Relaxed structures: KReF6

A uniaxial stress strained KReF6 along [110]. Positive strain is tensile. Indices refer to the conventional cell of the ordered crystal (Fm-3m). The atoms and the rest of the lattice relaxed, so that the only stress is the imposed one.

KReF6 (Fm-3m), spin-polarized, relaxed in PBEsol (GPAW):
{"group": "Fm-3m", "cell": {"a": 9.016}, "sites": [["F", "24e", 0, 0, 0.2904], ["K", "4a", 0, 0, 0], ["Re", "4b", 0, 0, 0.5]]}

KReF6 (Fm-3m), +1% uniaxial strain along [110], spin-polarized, relaxed in PBEsol (GPAW):
{"group": "Immm", "cell": {"a": 6.317, "b": 6.439, "c": 9.017}, "sites": [["F", "4i", 0, 0, 0.2904], ["F", "8n", 0.2114, 0.2078, 0.5], ["K", "2a", 0, 0, 0], ["Re", "2c", 0, 0, 0.5]]}

KReF6 (Fm-3m), +2% uniaxial strain along [110], spin-polarized, relaxed in PBEsol (GPAW):
{"group": "Immm", "cell": {"a": 6.259, "b": 6.503, "c": 9.015}, "sites": [["F", "4i", 0, 0, 0.2903], ["F", "8n", 0.2131, 0.206, 0.5], ["K", "2a", 0, 0, 0], ["Re", "2c", 0, 0, 0.5]]}

KReF6 (Fm-3m), +3% uniaxial strain along [110], spin-polarized, relaxed in PBEsol (GPAW):
{"group": "Immm", "cell": {"a": 6.198, "b": 6.566, "c": 9.014}, "sites": [["F", "4i", 0, 0, 0.2903], ["F", "8n", 0.2149, 0.2042, 0.5], ["K", "2a", 0, 0, 0], ["Re", "2c", 0, 0, 0.5]]}

KReF6 (Fm-3m), +3% uniaxial strain along [110], spin-polarized, relaxed in r2SCAN (VASP):
{"group": "Immm", "cell": {"a": 6.202, "b": 6.581, "c": 9.035}, "sites": [["F", "4i", 0, 0, 0.2893], ["F", "8n", 0.2167, 0.2049, 0.5], ["K", "2a", 0, 0, 0], ["Re", "2c", 0, 0, 0.5]]}

KReF6 (Fm-3m), +3% uniaxial strain along [110], other dimensions held, spin-polarized, relaxed in PBEsol (GPAW):
{"group": "Immm", "cell": {"a": 6.375, "b": 6.566, "c": 9.016}, "sites": [["F", "4i", 0, 0, 0.2902], ["F", "8n", 0.2095, 0.2041, 0.5], ["K", "2a", 0, 0, 0], ["Re", "2c", 0, 0, 0.5]]}
